Relaxed structures from a DFT study of these cases:
- a 2-atom W cluster on Ta(110)
- a single W adatom on Ta(110)
- a 3-atom W cluster on Ta(110)
- a 4-atom W cluster on Ta(110)
- a 5-atom W cluster on Ta(110)
- a 6-atom W cluster on Ta(110)

They can include metastable forms and reference structures, such as a clean host or a free molecule. Learned potentials proposed many of the starting structures, and made any amorphous part.

A slab (Ta96W3), relaxed in PBEsol with the first 48 atoms held:
99
Lattice="11.3674 -8.038 0 7.5783 10.7173 0 0 0 25.4016" pbc="T T F"
Ta 7.579 -5.358 1.992
Ta 10.42 -5.358 1.992
Ta 3.789 -2.68 1.992
Ta 6.631 -2.68 1.992
Ta 9.473 -2.68 1.992
Ta 12.314 -2.68 1.992
Ta 0 0 1.992
Ta 2.842 0 1.992
Ta 5.684 0 1.992
Ta 8.526 0 1.992
Ta 11.367 0 1.992
Ta 14.209 0 1.992
Ta 1.895 2.68 1.992
Ta 4.737 2.68 1.992
Ta 7.579 2.68 1.992
Ta 10.42 2.68 1.992
Ta 13.262 2.68 1.992
Ta 16.104 2.68 1.992
Ta 3.789 5.358 1.992
Ta 6.631 5.358 1.992
Ta 9.473 5.358 1.992
Ta 12.314 5.358 1.992
Ta 5.684 8.038 1.992
Ta 8.526 8.038 1.992
Ta 9.473 -6.698 4.312
Ta 5.684 -4.019 4.312
Ta 8.526 -4.019 4.312
Ta 11.367 -4.019 4.312
Ta 1.895 -1.34 4.312
Ta 4.737 -1.34 4.312
Ta 7.579 -1.34 4.312
Ta 10.42 -1.34 4.312
Ta 13.262 -1.34 4.312
Ta 0.947 1.34 4.312
Ta 3.789 1.34 4.312
Ta 6.631 1.34 4.312
Ta 9.473 1.34 4.312
Ta 12.314 1.34 4.312
Ta 15.156 1.34 4.312
Ta 2.842 4.019 4.312
Ta 5.684 4.019 4.312
Ta 8.526 4.019 4.312
Ta 11.367 4.019 4.312
Ta 14.209 4.019 4.312
Ta 4.737 6.698 4.312
Ta 7.579 6.698 4.312
Ta 10.42 6.698 4.312
Ta 6.631 9.378 4.312
Ta 5.657 -0.025 6.535
Ta 7.593 2.713 6.535
Ta 7.579 -5.355 6.614
Ta 10.42 -5.356 6.622
Ta 13.253 -5.358 6.647
Ta 6.641 -2.69 6.635
Ta 9.481 -2.688 6.644
Ta 12.306 -2.673 6.64
Ta 15.153 -2.671 6.647
Ta 2.831 0.015 6.627
Ta 8.549 -0.016 6.566
Ta 11.378 -0.005 6.644
Ta 14.207 -0.001 6.622
Ta 4.699 2.706 6.636
Ta 10.434 2.674 6.635
Ta 13.258 2.677 6.614
Ta 16.103 2.68 6.601
Ta 6.613 5.364 6.627
Ta 9.48 5.361 6.612
Ta 12.314 5.359 6.611
Ta 5.69 8.037 6.611
Ta 8.534 8.032 6.626
Ta 11.368 8.03 6.612
Ta 7.581 10.712 6.611
Ta 6.599 1.362 8.658
Ta 15.17 1.361 8.834
Ta 14.205 4.022 8.845
Ta 17.036 3.999 8.834
Ta 6.657 9.359 8.846
Ta 12.264 -6.706 8.868
Ta 8.559 -4.059 8.868
Ta 11.364 -4.029 8.875
Ta 14.149 -3.977 8.886
Ta 4.723 -1.376 8.877
Ta 10.442 -1.355 8.896
Ta 1.887 -1.308 8.864
Ta 7.553 -1.321 8.927
Ta 13.27 -1.333 8.875
Ta 16.095 -1.289 8.868
Ta 12.363 1.322 8.868
Ta 3.719 1.362 8.933
Ta 9.447 1.358 8.927
Ta 8.556 4.044 8.877
Ta 11.416 4.019 8.877
Ta 5.64 4.078 8.933
Ta 7.546 6.695 8.865
Ta 10.427 6.694 8.856
Ta 13.279 6.652 8.877
W 5.767 0.277 10.72
W 7.344 2.509 10.72
W 8.284 0.171 10.897

A slab (Ta96W4), relaxed in r2SCAN+rVV10 with the first 48 atoms held:
100
Lattice="11.4114 -8.0691 0 7.6076 10.7588 0 0 0 25.5" pbc="T T F"
Ta 7.608 -5.379 2
Ta 10.46 -5.379 2
Ta 3.804 -2.69 2
Ta 6.657 -2.69 2
Ta 9.51 -2.69 2
Ta 12.362 -2.69 2
Ta 0 0 2
Ta 2.853 0 2
Ta 5.706 0 2
Ta 8.559 0 2
Ta 11.411 0 2
Ta 14.264 0 2
Ta 1.902 2.69 2
Ta 4.755 2.69 2
Ta 7.608 2.69 2
Ta 10.46 2.69 2
Ta 13.313 2.69 2
Ta 16.166 2.69 2
Ta 3.804 5.379 2
Ta 6.657 5.379 2
Ta 9.51 5.379 2
Ta 12.362 5.379 2
Ta 5.706 8.069 2
Ta 8.559 8.069 2
Ta 9.51 -6.724 4.329
Ta 5.706 -4.035 4.329
Ta 8.559 -4.035 4.329
Ta 11.411 -4.035 4.329
Ta 1.902 -1.345 4.329
Ta 4.755 -1.345 4.329
Ta 7.608 -1.345 4.329
Ta 10.46 -1.345 4.329
Ta 13.313 -1.345 4.329
Ta 0.951 1.345 4.329
Ta 3.804 1.345 4.329
Ta 6.657 1.345 4.329
Ta 9.51 1.345 4.329
Ta 12.362 1.345 4.329
Ta 15.215 1.345 4.329
Ta 2.853 4.035 4.329
Ta 5.706 4.035 4.329
Ta 8.559 4.035 4.329
Ta 11.411 4.035 4.329
Ta 14.264 4.035 4.329
Ta 4.755 6.724 4.329
Ta 7.608 6.724 4.329
Ta 10.46 6.724 4.329
Ta 6.657 9.414 4.329
Ta 7.608 -5.381 6.639
Ta 3.802 -2.689 6.638
Ta 6.656 -2.691 6.648
Ta 12.337 -2.671 6.61
Ta 1.895 2.679 6.582
Ta 4.781 2.671 6.61
Ta 10.462 2.691 6.648
Ta 13.315 2.69 6.639
Ta 16.168 2.689 6.638
Ta 3.811 5.39 6.582
Ta 9.509 5.381 6.639
Ta 12.363 5.379 6.627
Ta 5.712 8.078 6.634
Ta 8.557 8.07 6.638
Ta 7.601 10.75 6.634
Ta 10.442 -5.372 6.657
Ta 9.493 -2.683 6.665
Ta 2.866 -0.014 6.657
Ta 5.717 -0.013 6.665
Ta 8.559 0 6.674
Ta 11.4 0.013 6.665
Ta 14.251 0.014 6.657
Ta 7.624 2.683 6.665
Ta 6.675 5.372 6.657
Ta 2.853 4.035 8.768
Ta 8.498 -4.023 8.908
Ta 4.786 -1.398 8.908
Ta 7.589 -1.372 8.933
Ta 10.401 -1.303 8.919
Ta 0.922 1.304 8.867
Ta 6.716 1.303 8.919
Ta 9.528 1.372 8.932
Ta 12.332 1.398 8.908
Ta 15.195 1.376 8.912
Ta 8.619 4.023 8.908
Ta 14.283 4.021 8.886
Ta 17.081 4.043 8.912
Ta 11.426 4.055 8.874
Ta 7.644 6.716 8.912
Ta 10.442 6.738 8.886
Ta 13.299 6.704 8.874
Ta 4.784 6.766 8.867
Ta 6.657 9.414 8.896
Ta 9.53 9.383 8.912
Ta 11.402 -4.008 8.962
Ta 13.285 -1.345 8.963
Ta 3.833 1.345 8.963
Ta 5.715 4.009 8.962
W 15.103 -2.843 10.858
W 2.014 2.844 10.858
W 12.57 -2.84 10.961
W 4.547 2.84 10.961

A slab (Ta96W4), relaxed in r2SCAN+rVV10 with the first 48 atoms held:
100
Lattice="11.4114 -8.0691 0 7.6076 10.7588 0 0 0 25.5" pbc="T T F"
Ta 7.608 -5.379 2
Ta 10.46 -5.379 2
Ta 3.804 -2.69 2
Ta 6.657 -2.69 2
Ta 9.51 -2.69 2
Ta 12.362 -2.69 2
Ta 0 0 2
Ta 2.853 0 2
Ta 5.706 0 2
Ta 8.559 0 2
Ta 11.411 0 2
Ta 14.264 0 2
Ta 1.902 2.69 2
Ta 4.755 2.69 2
Ta 7.608 2.69 2
Ta 10.46 2.69 2
Ta 13.313 2.69 2
Ta 16.166 2.69 2
Ta 3.804 5.379 2
Ta 6.657 5.379 2
Ta 9.51 5.379 2
Ta 12.362 5.379 2
Ta 5.706 8.069 2
Ta 8.559 8.069 2
Ta 9.51 -6.724 4.329
Ta 5.706 -4.035 4.329
Ta 8.559 -4.035 4.329
Ta 11.411 -4.035 4.329
Ta 1.902 -1.345 4.329
Ta 4.755 -1.345 4.329
Ta 7.608 -1.345 4.329
Ta 10.46 -1.345 4.329
Ta 13.313 -1.345 4.329
Ta 0.951 1.345 4.329
Ta 3.804 1.345 4.329
Ta 6.657 1.345 4.329
Ta 9.51 1.345 4.329
Ta 12.362 1.345 4.329
Ta 15.215 1.345 4.329
Ta 2.853 4.035 4.329
Ta 5.706 4.035 4.329
Ta 8.559 4.035 4.329
Ta 11.411 4.035 4.329
Ta 14.264 4.035 4.329
Ta 4.755 6.724 4.329
Ta 7.608 6.724 4.329
Ta 10.46 6.724 4.329
Ta 6.657 9.414 4.329
Ta 7.613 -5.379 6.641
Ta 10.463 -5.377 6.646
Ta 6.662 -2.714 6.638
Ta 0 0.001 6.635
Ta 5.677 -0.032 6.58
Ta 8.566 -0.006 6.599
Ta 14.263 -0.003 6.645
Ta 4.741 2.7 6.646
Ta 7.629 2.728 6.58
Ta 10.486 2.693 6.638
Ta 13.314 2.684 6.641
Ta 16.165 2.69 6.628
Ta 9.519 5.392 6.633
Ta 12.37 5.374 6.644
Ta 5.705 8.069 6.635
Ta 8.556 8.071 6.649
Ta 11.403 8.056 6.633
Ta 9.508 -2.703 6.673
Ta 12.361 -2.689 6.671
Ta 2.841 0.013 6.652
Ta 11.423 0.006 6.673
Ta 1.904 2.687 6.668
Ta 3.807 5.379 6.668
Ta 6.641 5.387 6.652
Ta 6.658 1.344 8.738
Ta 12.33 -6.736 8.902
Ta 8.602 -4.082 8.938
Ta 11.427 -4.075 8.913
Ta 14.222 -4.005 8.924
Ta 4.672 -1.411 8.877
Ta 10.519 -1.386 8.938
Ta 1.871 -1.313 8.915
Ta 13.357 -1.346 8.913
Ta 16.166 -1.31 8.902
Ta 12.421 1.319 8.938
Ta 15.228 1.366 8.873
Ta 11.46 4.004 8.912
Ta 14.253 4.043 8.881
Ta 17.102 4.016 8.873
Ta 8.594 4.135 8.877
Ta 7.568 6.742 8.915
Ta 10.455 6.728 8.889
Ta 13.359 6.689 8.912
Ta 6.676 9.4 8.877
Ta 7.593 -1.398 8.967
Ta 3.783 1.36 8.954
Ta 9.555 1.376 8.967
Ta 5.685 4.049 8.955
W 5.993 0.014 10.779
W 7.69 2.415 10.778
W 8.863 -0.215 10.975
W 7.428 0.8 12.544

A slab (Ta96W4), relaxed in RPBE with the first 48 atoms held:
100
Lattice="11.5673 -8.1793 0 7.7115 10.9058 0 0 0 25.8483" pbc="T T F"
Ta 7.712 -5.453 2.027
Ta 10.603 -5.452 2.027
Ta 3.856 -2.727 2.027
Ta 6.748 -2.727 2.027
Ta 9.64 -2.727 2.027
Ta 12.531 -2.727 2.027
Ta 0 0 2.027
Ta 2.892 0 2.027
Ta 5.784 0 2.027
Ta 8.676 0 2.027
Ta 11.567 0 2.027
Ta 14.459 0 2.027
Ta 1.928 2.727 2.027
Ta 4.82 2.727 2.027
Ta 7.712 2.727 2.027
Ta 10.603 2.727 2.027
Ta 13.495 2.727 2.027
Ta 16.387 2.727 2.027
Ta 3.856 5.452 2.027
Ta 6.748 5.452 2.027
Ta 9.64 5.452 2.027
Ta 12.531 5.452 2.027
Ta 5.784 8.179 2.027
Ta 8.676 8.179 2.027
Ta 9.64 -6.816 4.388
Ta 5.784 -4.09 4.388
Ta 8.676 -4.09 4.388
Ta 11.567 -4.09 4.388
Ta 1.928 -1.363 4.388
Ta 4.82 -1.363 4.388
Ta 7.712 -1.363 4.388
Ta 10.603 -1.363 4.388
Ta 13.495 -1.363 4.388
Ta 0.964 1.363 4.388
Ta 3.856 1.363 4.388
Ta 6.748 1.363 4.388
Ta 9.64 1.363 4.388
Ta 12.531 1.363 4.388
Ta 15.423 1.363 4.388
Ta 2.892 4.09 4.388
Ta 5.784 4.09 4.388
Ta 8.676 4.09 4.388
Ta 11.567 4.09 4.388
Ta 14.459 4.09 4.388
Ta 4.82 6.816 4.388
Ta 7.712 6.816 4.388
Ta 10.603 6.816 4.388
Ta 6.748 9.542 4.388
Ta 7.713 -5.454 6.732
Ta 10.587 -5.447 6.748
Ta 3.855 -2.725 6.732
Ta 6.747 -2.728 6.74
Ta 12.51 -2.712 6.708
Ta 2.904 -0.014 6.748
Ta 14.447 0.014 6.748
Ta 1.92 2.715 6.675
Ta 4.841 2.712 6.708
Ta 10.604 2.728 6.74
Ta 13.496 2.725 6.732
Ta 16.388 2.726 6.73
Ta 6.764 5.447 6.748
Ta 3.864 5.464 6.675
Ta 9.638 5.453 6.732
Ta 12.531 5.453 6.721
Ta 5.79 8.189 6.725
Ta 8.675 8.18 6.73
Ta 7.705 10.896 6.725
Ta 9.627 -2.72 6.759
Ta 5.794 -0.009 6.759
Ta 8.676 0 6.768
Ta 11.557 0.009 6.759
Ta 7.724 2.72 6.759
Ta 2.892 4.09 8.901
Ta 8.623 -4.077 9.014
Ta 4.85 -1.408 9.014
Ta 7.698 -1.383 9.037
Ta 10.555 -1.329 9.037
Ta 0.939 1.328 8.993
Ta 6.797 1.328 9.036
Ta 9.654 1.383 9.037
Ta 12.502 1.409 9.014
Ta 15.404 1.393 9.014
Ta 8.728 4.077 9.014
Ta 11.579 4.106 8.987
Ta 14.473 4.08 8.996
Ta 17.317 4.098 9.014
Ta 7.746 6.808 9.014
Ta 10.589 6.826 8.996
Ta 13.483 6.799 8.987
Ta 4.845 6.852 8.993
Ta 6.748 9.543 9.005
Ta 9.659 9.513 9.014
Ta 11.569 -4.065 9.091
Ta 13.473 -1.372 9.091
Ta 3.878 1.373 9.091
Ta 5.782 4.065 9.091
W 13.606 -5.292 11.021
W 3.745 5.292 11.021
W 12.756 -2.882 11.127
W 4.595 2.883 11.127

A slab (Ta96W4), relaxed in PBEsol with the first 48 atoms held:
100
Lattice="11.3674 -8.038 0 7.5783 10.7173 0 0 0 25.4016" pbc="T T F"
Ta 7.579 -5.358 1.992
Ta 10.42 -5.358 1.992
Ta 3.789 -2.68 1.992
Ta 6.631 -2.68 1.992
Ta 9.473 -2.68 1.992
Ta 12.314 -2.68 1.992
Ta 0 0 1.992
Ta 2.842 0 1.992
Ta 5.684 0 1.992
Ta 8.526 0 1.992
Ta 11.367 0 1.992
Ta 14.209 0 1.992
Ta 1.895 2.68 1.992
Ta 4.737 2.68 1.992
Ta 7.579 2.68 1.992
Ta 10.42 2.68 1.992
Ta 13.262 2.68 1.992
Ta 16.104 2.68 1.992
Ta 3.789 5.358 1.992
Ta 6.631 5.358 1.992
Ta 9.473 5.358 1.992
Ta 12.314 5.358 1.992
Ta 5.684 8.038 1.992
Ta 8.526 8.038 1.992
Ta 9.473 -6.698 4.312
Ta 5.684 -4.019 4.312
Ta 8.526 -4.019 4.312
Ta 11.367 -4.019 4.312
Ta 1.895 -1.34 4.312
Ta 4.737 -1.34 4.312
Ta 7.579 -1.34 4.312
Ta 10.42 -1.34 4.312
Ta 13.262 -1.34 4.312
Ta 0.947 1.34 4.312
Ta 3.789 1.34 4.312
Ta 6.631 1.34 4.312
Ta 9.473 1.34 4.312
Ta 12.314 1.34 4.312
Ta 15.156 1.34 4.312
Ta 2.842 4.019 4.312
Ta 5.684 4.019 4.312
Ta 8.526 4.019 4.312
Ta 11.367 4.019 4.312
Ta 14.209 4.019 4.312
Ta 4.737 6.698 4.312
Ta 7.579 6.698 4.312
Ta 10.42 6.698 4.312
Ta 6.631 9.378 4.312
Ta 7.579 -5.359 6.613
Ta 10.402 -5.349 6.629
Ta 3.789 -2.679 6.613
Ta 6.63 -2.68 6.622
Ta 9.459 -2.671 6.642
Ta 12.289 -2.662 6.59
Ta 2.857 -0.014 6.629
Ta 5.697 -0.01 6.642
Ta 8.526 0 6.65
Ta 11.354 0.01 6.642
Ta 14.194 0.014 6.629
Ta 1.887 2.669 6.558
Ta 4.762 2.662 6.59
Ta 7.592 2.671 6.642
Ta 10.421 2.68 6.622
Ta 13.262 2.679 6.613
Ta 16.106 2.678 6.609
Ta 6.649 5.349 6.629
Ta 3.796 5.369 6.558
Ta 9.472 5.359 6.613
Ta 12.315 5.359 6.604
Ta 5.689 8.045 6.608
Ta 8.524 8.039 6.609
Ta 7.574 10.71 6.608
Ta 2.842 4.019 8.733
Ta 0.92 1.301 8.842
Ta 11.379 4.035 8.839
Ta 14.224 4.008 8.844
Ta 4.764 6.737 8.842
Ta 10.405 6.709 8.844
Ta 13.251 6.682 8.839
Ta 8.47 -4.005 8.865
Ta 11.361 -3.997 8.93
Ta 4.769 -1.387 8.865
Ta 7.565 -1.358 8.889
Ta 10.37 -1.304 8.89
Ta 13.24 -1.34 8.929
Ta 3.811 1.34 8.929
Ta 6.682 1.304 8.89
Ta 9.486 1.358 8.889
Ta 12.283 1.387 8.865
Ta 15.138 1.367 8.865
Ta 5.69 3.997 8.93
Ta 8.581 4.005 8.865
Ta 17.019 4.027 8.865
Ta 7.611 6.69 8.865
Ta 6.631 9.378 8.858
Ta 9.492 9.35 8.865
W 13.368 -5.204 10.827
W 3.683 5.204 10.827
W 12.527 -2.826 10.928
W 4.524 2.826 10.928

A slab (Ta96W4), relaxed in RPBE with the first 48 atoms held:
100
Lattice="11.5673 -8.1793 0 7.7115 10.9058 0 0 0 25.8483" pbc="T T F"
Ta 7.712 -5.453 2.027
Ta 10.603 -5.452 2.027
Ta 3.856 -2.727 2.027
Ta 6.748 -2.727 2.027
Ta 9.64 -2.727 2.027
Ta 12.531 -2.727 2.027
Ta 0 0 2.027
Ta 2.892 0 2.027
Ta 5.784 0 2.027
Ta 8.676 0 2.027
Ta 11.567 0 2.027
Ta 14.459 0 2.027
Ta 1.928 2.727 2.027
Ta 4.82 2.727 2.027
Ta 7.712 2.727 2.027
Ta 10.603 2.727 2.027
Ta 13.495 2.727 2.027
Ta 16.387 2.727 2.027
Ta 3.856 5.452 2.027
Ta 6.748 5.452 2.027
Ta 9.64 5.452 2.027
Ta 12.531 5.452 2.027
Ta 5.784 8.179 2.027
Ta 8.676 8.179 2.027
Ta 9.64 -6.816 4.388
Ta 5.784 -4.09 4.388
Ta 8.676 -4.09 4.388
Ta 11.567 -4.09 4.388
Ta 1.928 -1.363 4.388
Ta 4.82 -1.363 4.388
Ta 7.712 -1.363 4.388
Ta 10.603 -1.363 4.388
Ta 13.495 -1.363 4.388
Ta 0.964 1.363 4.388
Ta 3.856 1.363 4.388
Ta 6.748 1.363 4.388
Ta 9.64 1.363 4.388
Ta 12.531 1.363 4.388
Ta 15.423 1.363 4.388
Ta 2.892 4.09 4.388
Ta 5.784 4.09 4.388
Ta 8.676 4.09 4.388
Ta 11.567 4.09 4.388
Ta 14.459 4.09 4.388
Ta 4.82 6.816 4.388
Ta 7.712 6.816 4.388
Ta 10.603 6.816 4.388
Ta 6.748 9.542 4.388
Ta 7.717 -5.452 6.734
Ta 10.606 -5.45 6.738
Ta 6.755 -2.748 6.732
Ta 0.001 0.001 6.727
Ta 2.881 0.011 6.744
Ta 5.754 -0.035 6.668
Ta 8.678 -0.002 6.696
Ta 14.457 -0.003 6.738
Ta 4.809 2.734 6.744
Ta 10.626 2.726 6.732
Ta 13.496 2.721 6.733
Ta 16.386 2.727 6.721
Ta 7.735 2.766 6.668
Ta 12.54 5.447 6.734
Ta 6.734 5.459 6.745
Ta 9.649 5.465 6.727
Ta 5.783 8.178 6.727
Ta 8.672 8.182 6.74
Ta 11.559 8.166 6.726
Ta 9.637 -2.736 6.766
Ta 12.53 -2.725 6.764
Ta 11.575 0.006 6.766
Ta 1.931 2.724 6.759
Ta 3.859 5.451 6.759
Ta 6.743 1.367 8.862
Ta 12.503 -6.827 9.009
Ta 8.719 -4.13 9.042
Ta 11.583 -4.125 9.021
Ta 14.426 -4.066 9.03
Ta 4.741 -1.429 8.999
Ta 13.534 -1.366 9.021
Ta 1.899 -1.334 9.021
Ta 16.388 -1.333 9.009
Ta 12.584 1.336 9.042
Ta 15.435 1.381 8.984
Ta 11.617 4.058 9.014
Ta 14.453 4.094 8.991
Ta 17.338 4.072 8.984
Ta 8.711 4.186 8.999
Ta 7.675 6.834 9.021
Ta 10.6 6.819 8.997
Ta 13.542 6.78 9.014
Ta 6.764 9.531 8.987
Ta 7.696 -1.405 9.105
Ta 10.652 -1.397 9.058
Ta 3.839 1.366 9.071
Ta 9.674 1.392 9.105
Ta 5.775 4.104 9.071
W 6.076 0.023 10.932
W 7.787 2.443 10.933
W 8.974 -0.211 11.142
W 7.518 0.818 12.733

A slab (Ta96W4), relaxed in PBEsol with the first 48 atoms held:
100
Lattice="11.3674 -8.038 0 7.5783 10.7173 0 0 0 25.4016" pbc="T T F"
Ta 7.579 -5.358 1.992
Ta 10.42 -5.358 1.992
Ta 3.789 -2.68 1.992
Ta 6.631 -2.68 1.992
Ta 9.473 -2.68 1.992
Ta 12.314 -2.68 1.992
Ta 0 0 1.992
Ta 2.842 0 1.992
Ta 5.684 0 1.992
Ta 8.526 0 1.992
Ta 11.367 0 1.992
Ta 14.209 0 1.992
Ta 1.895 2.68 1.992
Ta 4.737 2.68 1.992
Ta 7.579 2.68 1.992
Ta 10.42 2.68 1.992
Ta 13.262 2.68 1.992
Ta 16.104 2.68 1.992
Ta 3.789 5.358 1.992
Ta 6.631 5.358 1.992
Ta 9.473 5.358 1.992
Ta 12.314 5.358 1.992
Ta 5.684 8.038 1.992
Ta 8.526 8.038 1.992
Ta 9.473 -6.698 4.312
Ta 5.684 -4.019 4.312
Ta 8.526 -4.019 4.312
Ta 11.367 -4.019 4.312
Ta 1.895 -1.34 4.312
Ta 4.737 -1.34 4.312
Ta 7.579 -1.34 4.312
Ta 10.42 -1.34 4.312
Ta 13.262 -1.34 4.312
Ta 0.947 1.34 4.312
Ta 3.789 1.34 4.312
Ta 6.631 1.34 4.312
Ta 9.473 1.34 4.312
Ta 12.314 1.34 4.312
Ta 15.156 1.34 4.312
Ta 2.842 4.019 4.312
Ta 5.684 4.019 4.312
Ta 8.526 4.019 4.312
Ta 11.367 4.019 4.312
Ta 14.209 4.019 4.312
Ta 4.737 6.698 4.312
Ta 7.579 6.698 4.312
Ta 10.42 6.698 4.312
Ta 6.631 9.378 4.312
Ta 7.584 -5.358 6.614
Ta 10.424 -5.356 6.619
Ta 6.64 -2.703 6.612
Ta 9.473 -2.691 6.65
Ta 12.313 -2.679 6.647
Ta 0.001 0 6.609
Ta 2.831 0.012 6.625
Ta 5.655 -0.032 6.553
Ta 8.535 -0.007 6.576
Ta 11.378 0.004 6.65
Ta 14.207 -0.004 6.619
Ta 1.898 2.676 6.642
Ta 4.722 2.69 6.625
Ta 7.599 2.717 6.553
Ta 10.445 2.679 6.612
Ta 13.264 2.674 6.614
Ta 16.104 2.68 6.603
Ta 3.793 5.357 6.642
Ta 6.616 5.365 6.625
Ta 9.483 5.371 6.609
Ta 12.322 5.353 6.613
Ta 5.684 8.037 6.609
Ta 8.524 8.039 6.62
Ta 11.36 8.024 6.609
Ta 6.629 1.341 8.696
Ta 4.657 -1.403 8.847
Ta 15.166 1.353 8.835
Ta 14.204 4.023 8.84
Ta 17.041 4.005 8.835
Ta 8.559 4.115 8.847
Ta 10.418 6.7 8.848
Ta 6.646 9.367 8.837
Ta 12.287 -6.709 8.861
Ta 8.569 -4.065 8.895
Ta 11.385 -4.056 8.873
Ta 14.177 -3.996 8.882
Ta 7.569 -1.391 8.933
Ta 10.478 -1.381 8.911
Ta 1.865 -1.31 8.868
Ta 13.303 -1.344 8.873
Ta 16.105 -1.309 8.861
Ta 3.768 1.35 8.919
Ta 12.372 1.314 8.894
Ta 9.518 1.366 8.934
Ta 5.667 4.035 8.919
Ta 11.414 3.991 8.863
Ta 7.541 6.717 8.868
Ta 13.304 6.664 8.863
W 5.974 0.009 10.735
W 7.667 2.402 10.735
W 8.839 -0.221 10.934
W 7.399 0.797 12.504

A slab (Ta96W5), relaxed in r2SCAN+rVV10 with the first 48 atoms held:
101
Lattice="11.4114 -8.0691 0 7.6076 10.7588 0 0 0 25.5" pbc="T T F"
Ta 7.608 -5.379 2
Ta 10.46 -5.379 2
Ta 3.804 -2.69 2
Ta 6.657 -2.69 2
Ta 9.51 -2.69 2
Ta 12.362 -2.69 2
Ta 0 0 2
Ta 2.853 0 2
Ta 5.706 0 2
Ta 8.559 0 2
Ta 11.411 0 2
Ta 14.264 0 2
Ta 1.902 2.69 2
Ta 4.755 2.69 2
Ta 7.608 2.69 2
Ta 10.46 2.69 2
Ta 13.313 2.69 2
Ta 16.166 2.69 2
Ta 3.804 5.379 2
Ta 6.657 5.379 2
Ta 9.51 5.379 2
Ta 12.362 5.379 2
Ta 5.706 8.069 2
Ta 8.559 8.069 2
Ta 9.51 -6.724 4.329
Ta 5.706 -4.035 4.329
Ta 8.559 -4.035 4.329
Ta 11.411 -4.035 4.329
Ta 1.902 -1.345 4.329
Ta 4.755 -1.345 4.329
Ta 7.608 -1.345 4.329
Ta 10.46 -1.345 4.329
Ta 13.313 -1.345 4.329
Ta 0.951 1.345 4.329
Ta 3.804 1.345 4.329
Ta 6.657 1.345 4.329
Ta 9.51 1.345 4.329
Ta 12.362 1.345 4.329
Ta 15.215 1.345 4.329
Ta 2.853 4.035 4.329
Ta 5.706 4.035 4.329
Ta 8.559 4.035 4.329
Ta 11.411 4.035 4.329
Ta 14.264 4.035 4.329
Ta 4.755 6.724 4.329
Ta 7.608 6.724 4.329
Ta 10.46 6.724 4.329
Ta 6.657 9.414 4.329
Ta 7.619 -5.361 6.632
Ta 3.8 -2.681 6.641
Ta 6.648 -2.699 6.643
Ta -0.001 0 6.634
Ta 2.854 0.005 6.637
Ta 5.689 0.003 6.648
Ta 8.545 -0.01 6.584
Ta 11.418 -0.046 6.577
Ta 1.904 2.688 6.644
Ta 7.58 2.702 6.619
Ta 10.453 2.713 6.58
Ta 13.333 2.702 6.577
Ta 12.36 5.408 6.643
Ta 8.552 8.068 6.648
Ta 10.46 -5.386 6.651
Ta 9.524 -2.713 6.654
Ta 12.384 -2.707 6.669
Ta 14.295 -0.017 6.66
Ta 17.115 0.009 6.678
Ta 4.749 2.695 6.671
Ta 16.17 2.684 6.658
Ta 3.811 5.37 6.683
Ta 6.647 5.394 6.672
Ta 9.5 5.407 6.677
Ta 9.512 1.346 8.782
Ta 12.339 1.277 8.778
Ta 12.348 -6.729 8.885
Ta 8.614 -4.065 8.926
Ta 11.451 -4.086 8.921
Ta 5.66 -3.989 8.931
Ta 7.589 -1.377 8.878
Ta 13.403 -1.417 8.941
Ta 1.92 -1.331 8.878
Ta 4.724 -1.331 8.923
Ta 3.758 1.355 8.917
Ta 2.849 3.996 8.936
Ta 17.135 4.007 8.926
Ta 5.687 4.053 8.947
Ta 11.452 4.088 8.937
Ta 14.295 4.085 8.903
Ta 7.572 6.761 8.927
Ta 10.421 6.8 8.925
Ta 6.69 9.428 8.907
Ta 10.494 -1.38 8.962
Ta 6.668 1.343 8.979
Ta 15.215 1.368 9.002
Ta 8.535 4.039 8.972
Ta 4.786 6.729 8.955
W 13.154 2.561 10.72
W 8.701 0.141 10.873
W 11.336 0.221 10.921
W 10.437 2.547 10.917
W 7.869 2.504 10.985
